Relaxed structures from a DFT study of atomic C adsorbed on Ni/Si-terminated NiSi(111) precovered with 7.8 Si per nm²

They can include metastable forms and reference structures, such as a clean host or a free molecule. Learned potentials proposed many of the starting structures, and made any amorphous part.

A slab (CNi42Si57), relaxed in rev-vdW-DF2 with the first 51 atoms held:
100
Lattice="12.2077 0 0 -3.6401 9.4845 0 0 0 25" pbc="T T F"
Si 10.925 0.632 6
Si 5.643 3.794 6
Si 0.36 6.955 6
Ni 10.224 2.833 6.214
Ni 4.942 5.995 6.214
Ni -0.341 9.156 6.214
Si 5.426 0.475 6.349
Si 0.144 3.637 6.349
Si 7.069 6.798 6.349
Si 1.746 1.488 6.425
Si 8.671 4.65 6.425
Si 3.389 7.811 6.425
Ni 3.874 2.291 6.56
Ni -1.409 5.453 6.56
Ni 5.516 8.614 6.56
Si 8.455 1.331 6.774
Si 3.172 4.492 6.774
Si -2.11 7.654 6.774
Ni 6.365 2.25 7.511
Ni 1.083 5.412 7.511
Ni 8.008 8.573 7.511
Ni -0.119 1.743 7.78
Ni 6.806 4.905 7.78
Ni 1.523 8.066 7.78
Si 9.998 2.662 8.517
Si 4.716 5.824 8.517
Si -0.567 8.985 8.517
Ni 2.372 1.702 8.731
Ni 9.297 4.863 8.731
Ni 4.015 8.025 8.731
Si 6.102 0.357 8.942
Si 4.499 2.505 8.866
Si 0.82 3.518 8.942
Si -0.783 5.667 8.866
Si 7.745 6.68 8.942
Si 6.142 8.828 8.866
Ni 8.229 1.16 9.077
Ni 2.947 4.321 9.077
Ni -2.336 7.483 9.077
Si 0.603 0.2 9.291
Si 7.528 3.361 9.291
Si 2.246 6.522 9.291
Ni 10.721 1.119 10.028
Ni 5.438 4.28 10.028
Ni 0.156 7.441 10.028
Ni 4.236 0.612 10.296
Ni -1.046 3.773 10.296
Ni 5.879 6.934 10.296
Si 2.147 1.531 11.033
Si 9.072 4.692 11.033
Si 3.789 7.854 11.033
Ni 6.738 0.577 11.144
Ni 1.442 3.742 11.163
Ni 8.366 6.886 11.282
Si 8.856 1.378 11.416
Si 3.557 4.54 11.365
Si -1.701 7.683 11.42
Si 5.168 2.381 11.488
Si -0.097 5.557 11.498
Si 6.791 8.709 11.469
Ni 0.37 0.029 11.602
Ni 7.277 3.19 11.579
Ni 2.051 6.357 11.643
Si -0.334 2.22 11.763
Si 6.602 5.417 11.844
Si 1.294 8.537 11.788
Ni 9.751 3.161 12.574
Ni 4.493 6.319 12.582
Ni -0.794 9.451 12.573
Ni 3.289 2.514 12.831
Ni 4.902 9.002 12.848
Ni -1.941 5.813 12.882
Si 6.398 0.436 13.348
Si 1.155 3.523 13.383
Si 8.194 6.732 13.675
Ni 7.348 8.887 13.72
Si 4.228 4.33 13.767
Ni 0.531 5.698 13.806
Ni 5.82 2.584 13.863
Si 7.922 3.535 13.855
Ni -0.477 1.889 14.005
Si -2.723 9.443 13.974
Si 9.557 1.262 14.079
Ni 6.308 5.249 14.128
Si -0.94 7.639 14.096
Ni 1.216 8.32 14.081
Si 2.682 6.431 14.173
Si -1.182 4.063 14.33
Si 5.661 7.49 14.425
Si 4.055 1.041 14.563
Si 1.85 1.999 15.038
Si 3.555 8.573 15.099
C 3.262 4.984 15.296
Si 7.453 1.544 15.425
Si -2.015 6.003 15.418
Si 1.509 4.43 15.744
Si 8.03 5.092 15.742
Si 4.891 4.601 16.145
Si 5.318 2.222 16.308
Si 6.262 6.416 16.544

A slab (CNi42Si57), relaxed in rev-vdW-DF2 with the first 51 atoms held:
100
Lattice="12.2077 0 0 -3.6401 9.4845 0 0 0 25" pbc="T T F"
Si 10.925 0.632 6
Si 5.643 3.794 6
Si 0.36 6.955 6
Ni 10.224 2.833 6.214
Ni 4.942 5.995 6.214
Ni -0.341 9.156 6.214
Si 5.426 0.475 6.349
Si 0.144 3.637 6.349
Si 7.069 6.798 6.349
Si 1.746 1.488 6.425
Si 8.671 4.65 6.425
Si 3.389 7.811 6.425
Ni 3.874 2.291 6.56
Ni -1.409 5.453 6.56
Ni 5.516 8.614 6.56
Si 8.455 1.331 6.774
Si 3.172 4.492 6.774
Si -2.11 7.654 6.774
Ni 6.365 2.25 7.511
Ni 1.083 5.412 7.511
Ni 8.008 8.573 7.511
Ni -0.119 1.743 7.78
Ni 6.806 4.905 7.78
Ni 1.523 8.066 7.78
Si 9.998 2.662 8.517
Si 4.716 5.824 8.517
Si -0.567 8.985 8.517
Ni 2.372 1.702 8.731
Ni 9.297 4.863 8.731
Ni 4.015 8.025 8.731
Si 6.102 0.357 8.942
Si 4.499 2.505 8.866
Si 0.82 3.518 8.942
Si -0.783 5.667 8.866
Si 7.745 6.68 8.942
Si 6.142 8.828 8.866
Ni 8.229 1.16 9.077
Ni 2.947 4.321 9.077
Ni -2.336 7.483 9.077
Si 0.603 0.2 9.291
Si 7.528 3.361 9.291
Si 2.246 6.522 9.291
Ni 10.721 1.119 10.028
Ni 5.438 4.28 10.028
Ni 0.156 7.441 10.028
Ni 4.236 0.612 10.296
Ni -1.046 3.773 10.296
Ni 5.879 6.934 10.296
Si 2.147 1.531 11.033
Si 9.072 4.692 11.033
Si 3.789 7.854 11.033
Ni 6.749 0.575 11.15
Ni 1.433 3.741 11.226
Ni 8.341 6.876 11.294
Si 8.871 1.372 11.434
Si 3.564 4.516 11.359
Si -1.726 7.678 11.411
Si 5.187 2.371 11.505
Si -0.118 5.552 11.471
Si 6.8 8.712 11.483
Ni 0.372 0.05 11.635
Ni 7.288 3.188 11.584
Ni 2.037 6.367 11.577
Si -0.335 2.24 11.797
Si 1.296 8.547 11.759
Si 6.571 5.398 11.858
Ni -0.802 9.433 12.539
Ni 9.747 3.167 12.608
Ni 4.469 6.309 12.569
Ni 3.317 2.502 12.805
Ni -1.985 5.817 12.87
Ni 4.917 8.976 12.856
Si 6.405 0.441 13.353
Si 1.309 3.61 13.524
Ni 0.495 5.77 13.689
Si 8.13 6.686 13.676
Ni 7.351 8.86 13.756
Ni 5.771 2.562 13.937
Si 7.881 3.523 13.879
Si 3.976 4.396 13.876
Si 2.605 6.635 13.912
Ni 1.135 8.372 14.005
Si -2.711 9.416 14.017
Si 9.616 1.253 14.09
Ni -0.402 1.935 14.068
Ni 6.167 5.195 14.141
Si -0.987 7.631 14.145
Si -1.121 4.116 14.277
Si 4.058 1.014 14.503
Si 5.668 7.439 14.456
C 2.252 4.954 14.647
Si 1.921 1.904 15.093
Si 3.584 8.518 15.094
Si 7.521 1.49 15.413
Si -2.123 5.957 15.385
Si 7.91 5.035 15.775
Si 4.918 4.094 16.124
Si 2.446 4.064 16.328
Si 5.407 1.83 16.439
Si 6.011 6.152 16.585
